Relaxed point defects in ZrSbIr (F-43m)

Each is one defect in a periodic cell, named by the atoms that it adds and removes. Nearby atoms may have rearranged, and its site needn't be the most stable one. Unless it was free, the lattice is the bulk crystal's, which may come from another functional.

Ir in place of one Sb atom (Ir37Sb35Zr36, charge -4, atomic moments summing to 1.5 μB), relaxed in r2SCAN+rVV10:
108
Lattice="0 -6.3112 12.6224 12.6224 0 6.3112 -6.3112 12.6224 0" pbc="T T T"
Sb -3.157 6.312 0
Ir 1.468 1.5 1.482
Ir -1.568 4.755 1.572
Sb 0.001 -0.005 3.142
Zr -0.002 9.465 3.146
Zr 3.157 0.22 3.159
Zr 0.156 3.144 3.161
Ir 3.162 3.177 3.156
Zr 3.156 6.159 3.151
Zr -3.144 6.332 3.154
Sb -0.004 6.318 3.169
Sb -3.159 9.539 3.16
Sb 0 12.606 3.172
Ir 1.569 -1.555 4.75
Ir -1.563 1.573 4.745
Ir -1.601 7.923 4.735
Ir 4.745 7.873 4.738
Ir 1.597 11.01 4.728
Ir 4.842 1.492 4.837
Ir 1.501 4.812 4.803
Zr 3.153 3.135 6.137
Sb -0.004 -3.147 6.317
Zr 0.01 0.011 6.31
Sb 3.172 -0.006 6.321
Zr 6.35 -0.033 6.35
Sb 9.466 -0.016 6.308
Sb 6.325 3.145 6.317
Zr -3.141 3.161 6.307
Sb 0 3.172 6.315
Zr 9.471 3.165 6.312
Sb -3.16 6.326 6.32
Zr -0.025 6.34 6.333
Sb 3.144 6.301 6.311
Zr 6.31 6.303 6.302
Zr 3.162 9.443 6.309
Zr -3.166 9.482 6.333
Sb -0.004 9.464 6.324
Sb 6.308 9.452 6.307
Ir 4.729 -1.596 7.925
Ir 1.567 1.569 7.881
Ir 7.925 1.584 7.911
Ir -1.592 4.739 7.908
Ir 4.749 4.746 7.878
Ir -4.746 7.894 7.902
Ir 1.581 7.895 7.911
Ir 7.897 7.904 7.894
Ir 4.725 11.018 7.893
Sb 3.159 3.155 9.402
Zr -0.016 -3.152 9.477
Sb 3.142 -3.16 9.531
Zr 6.31 -3.163 9.487
Sb -0.004 -0.004 9.467
Zr 3.149 0 9.472
Sb 6.324 -0.001 9.47
Zr 9.488 0 9.474
Sb -3.156 3.154 9.468
Zr 0.003 3.151 9.463
Zr 6.333 3.166 9.456
Sb 9.525 3.167 9.469
Zr -3.161 6.316 9.481
Sb -0.007 6.312 9.478
Zr 3.163 6.303 9.461
Sb 6.317 6.314 9.458
Sb 3.161 9.457 9.472
Zr 6.321 9.472 9.475
Ir 7.913 -1.581 11.039
Ir -1.579 1.582 11.043
Ir 4.736 1.602 11.016
Ir -4.738 4.714 11.028
Ir 1.58 4.727 11.032
Ir 7.902 4.749 11.044
Ir 1.562 -1.568 11.059
Ir -1.575 7.875 11.063
Ir 4.742 7.883 11.052
Sb -0.018 -3.164 12.614
Zr 9.464 -3.164 12.629
Sb 6.312 -3.146 12.622
Zr 0.008 -0.004 12.63
Sb 3.168 -0.005 12.612
Zr 6.336 0.027 12.597
Sb 9.477 0.004 12.62
Zr 3.151 3.144 12.604
Zr -3.151 3.162 12.627
Sb -0.003 3.156 12.619
Sb 6.319 3.159 12.608
Sb -3.18 6.305 12.625
Zr -0.009 6.314 12.632
Sb 3.146 6.301 12.615
Zr 6.313 6.311 12.623
Zr 3.159 -3.176 12.8
Ir 4.811 -1.501 14.126
Ir 7.88 -4.751 14.189
Ir 11.034 -1.58 14.207
Ir 1.57 1.571 14.18
Ir 7.908 1.595 14.196
Ir 4.732 4.722 14.186
Ir -1.573 4.752 14.189
Zr 6.151 -3.178 15.772
Sb 9.405 -3.161 15.774
Sb 6.315 -0.007 15.762
Zr 9.463 -0.003 15.782
Sb 3.156 3.093 15.766
Zr 6.306 3.14 15.774
Zr 3.143 6.289 15.766
Sb 6.294 6.3 15.772
Ir 11.013 -4.734 17.33
Ir 7.883 -1.565 17.361
Zr 6.274 6.283 18.902

Zr in place of one Sb atom (Ir36Sb35Zr37, charge -1), relaxed in r2SCAN+rVV10:
108
Lattice="0 -6.3112 12.6224 12.6224 0 6.3112 -6.3112 12.6224 0" pbc="T T T"
Ir 1.618 1.622 1.619
Ir -1.593 4.753 1.567
Zr 0.002 9.467 3.15
Sb 0.001 0.001 3.152
Zr 3.155 -0.036 3.157
Sb 6.308 -0.002 3.158
Zr -0.033 3.156 3.155
Zr 3.157 3.155 3.155
Zr -3.152 6.316 3.155
Sb 0 6.312 3.159
Sb -3.157 9.464 3.157
Ir -1.594 1.565 4.746
Ir 4.692 1.619 4.692
Ir 1.619 4.692 4.691
Ir -1.58 7.895 4.742
Ir 4.748 7.907 4.746
Ir 1.581 11.044 4.74
Ir 1.564 -1.594 4.75
Zr -0.004 -0.003 6.315
Sb 3.157 -0.001 6.311
Zr 6.322 -0.01 6.321
Sb 9.466 -0.001 6.31
Sb 6.311 3.149 6.308
Zr -3.152 3.154 6.312
Sb -0.001 3.158 6.308
Zr 3.157 3.155 6.345
Zr 9.468 3.161 6.312
Sb -3.159 6.311 6.311
Zr -0.008 6.321 6.319
Sb 3.151 6.309 6.308
Zr 6.315 6.315 6.314
Zr -3.159 9.469 6.318
Sb -0.001 9.466 6.309
Zr 3.161 9.463 6.314
Sb 6.315 9.469 6.315
Ir 4.741 -1.579 7.892
Ir 1.564 1.567 7.904
Ir 7.893 1.572 7.891
Ir -1.58 4.741 7.887
Ir 4.749 4.748 7.905
Ir -4.736 7.888 7.892
Ir 1.574 7.891 7.888
Ir 7.89 7.896 7.891
Ir 4.733 11.046 7.885
Zr -0.004 -3.155 9.47
Sb 3.153 -3.157 9.462
Sb -0.014 -0.002 9.464
Zr 3.151 0 9.467
Sb 6.31 -0.002 9.464
Zr 9.47 -0.004 9.47
Sb -3.16 3.157 9.463
Zr -0.002 3.153 9.462
Sb 3.157 3.153 9.467
Zr 6.319 3.16 9.465
Sb 9.462 3.155 9.466
Zr -3.154 6.309 9.468
Sb 0.004 6.304 9.462
Zr 3.162 6.313 9.463
Sb 6.316 6.316 9.469
Zr 0.004 9.462 9.469
Sb 3.155 9.466 9.465
Zr 6.31 9.469 9.472
Ir 1.562 -1.566 11.028
Ir 7.889 -1.572 11.044
Ir -1.581 1.583 11.041
Ir 4.744 1.582 11.04
Ir -4.739 4.736 11.042
Ir 1.581 4.733 11.038
Ir 7.893 4.738 11.047
Ir -1.565 7.876 11.027
Ir 4.735 7.889 11.045
Sb -0.004 -3.16 12.623
Zr 3.155 -3.156 12.588
Sb 6.31 -3.156 12.621
Zr 9.465 -3.162 12.62
Sb 12.614 -3.162 12.629
Sb -3.158 0.011 12.62
Zr -0.002 0.004 12.62
Sb 3.159 -0.003 12.618
Zr 6.32 0.009 12.612
Sb 9.462 -0.007 12.626
Zr -3.153 3.159 12.619
Sb -0.001 3.154 12.61
Zr 3.157 3.153 12.617
Sb 6.311 3.156 12.62
Sb -3.162 6.313 12.623
Zr 0.004 6.307 12.618
Sb 3.158 6.302 12.614
Zr 6.313 6.31 12.623
Ir 7.907 -4.749 14.186
Ir 4.693 -1.621 14.239
Ir 11.038 -1.58 14.201
Ir 1.569 1.595 14.185
Ir 7.888 1.581 14.193
Ir -1.566 4.72 14.185
Ir 4.737 4.732 14.197
Zr 6.347 -3.158 15.777
Sb 9.468 -3.16 15.777
Zr 3.157 0.035 15.777
Sb 6.308 -0.002 15.771
Zr 9.463 0.003 15.78
Sb 3.155 3.158 15.776
Zr 6.314 3.152 15.78
Zr 3.155 6.305 15.774
Sb 6.308 6.308 15.776
Ir 11.042 -4.741 17.355
Ir 7.904 -1.563 17.366
Zr 6.304 6.302 18.926

One Ir vacancy (Ir35Sb36Zr36, charge -4, atomic moments summing to 0.7 μB), relaxed in r2SCAN+rVV10:
107
Lattice="0 -6.3112 12.6224 12.6224 0 6.3112 -6.3112 12.6224 0" pbc="T T T"
Zr 0.198 0.206 0.2
Ir -1.604 4.767 1.564
Zr 0.209 2.956 2.944
Zr 2.966 0.19 2.966
Sb 0.012 0.001 3.147
Sb 3.156 3.142 3.146
Sb 6.264 -0.011 3.157
Zr -3.148 6.318 3.153
Sb -0.002 6.261 3.154
Sb -3.154 9.507 3.162
Zr -0.003 9.457 3.15
Ir -1.574 7.888 4.738
Ir 4.737 7.892 4.735
Ir 1.578 11.04 4.733
Ir 1.57 -1.605 4.763
Ir -1.601 1.568 4.755
Ir 4.765 1.587 4.761
Ir 1.594 4.762 4.757
Zr 0.007 0.005 6.296
Sb 3.162 -0.006 6.265
Zr 6.321 0.002 6.308
Sb 9.51 -0.005 6.307
Zr 3.156 3.15 6.293
Zr -3.146 3.153 6.305
Sb -0.002 3.157 6.254
Sb 6.319 3.158 6.309
Zr 9.484 3.155 6.316
Sb -3.158 6.314 6.317
Zr 0.005 6.303 6.306
Sb 3.158 6.312 6.309
Zr 6.316 6.324 6.313
Zr -3.158 9.468 6.32
Sb 0.001 9.461 6.312
Zr 3.161 9.474 6.316
Sb 6.308 9.515 6.311
Ir 4.74 -1.579 7.89
Ir 1.578 1.582 7.889
Ir 7.888 1.586 7.891
Ir -1.577 4.733 7.887
Ir 4.74 4.739 7.891
Ir -4.742 7.886 7.886
Ir 1.582 7.885 7.896
Ir 7.887 7.886 7.889
Ir 4.708 11.02 7.901
Zr 0 -3.161 9.48
Sb 3.153 -3.155 9.509
Zr 6.304 -3.16 9.474
Sb -0.001 -0.001 9.452
Zr 3.155 -0.005 9.457
Sb 6.319 -0.001 9.46
Zr 9.484 0.006 9.46
Sb 3.159 3.15 9.455
Sb -3.158 3.158 9.464
Zr 0.002 3.153 9.452
Zr 6.328 3.156 9.466
Sb 9.519 3.162 9.467
Zr -3.164 6.316 9.483
Sb -0.006 6.307 9.465
Zr 3.158 6.309 9.469
Sb 6.315 6.318 9.471
Sb 3.152 9.466 9.467
Zr 6.318 9.482 9.467
Ir 7.887 -1.579 11.044
Ir 1.566 -1.546 11.008
Ir -1.577 1.58 11.036
Ir 4.738 1.579 11.04
Ir -4.724 4.711 11.022
Ir 1.579 4.729 11.04
Ir 7.89 4.737 11.049
Ir -1.56 7.876 11.023
Ir 4.729 7.888 11.05
Sb 0.004 -3.159 12.618
Sb 6.255 -3.156 12.618
Zr 9.454 -3.158 12.624
Sb 12.618 -3.157 12.63
Sb 3.155 -0.056 12.611
Sb -3.157 0.009 12.621
Zr 0.006 -0.013 12.623
Zr 6.307 -0.007 12.622
Sb 9.464 -0.002 12.616
Sb -0.003 3.146 12.617
Zr 3.155 3.14 12.62
Zr -3.161 3.17 12.628
Sb 6.311 3.152 12.623
Sb -3.17 6.314 12.637
Zr -0.018 6.313 12.628
Sb 3.143 6.304 12.625
Zr 6.31 6.311 12.636
Zr 2.951 -3.355 12.82
Ir 7.889 -4.731 14.197
Ir 11.036 -1.578 14.199
Ir 4.761 -1.546 14.211
Ir 1.582 1.583 14.191
Ir 7.892 1.577 14.2
Ir -1.554 4.706 14.19
Ir 4.729 4.729 14.199
Zr 6.299 -3.161 15.773
Sb 9.455 -3.16 15.777
Zr 3.151 -0.017 15.769
Sb 6.309 0.001 15.777
Zr 9.469 0 15.777
Sb 3.149 3.144 15.776
Zr 6.315 3.162 15.784
Zr 3.146 6.312 15.783
Sb 6.299 6.305 15.828
Ir 11.011 -4.725 17.329
Ir 7.89 -1.569 17.355
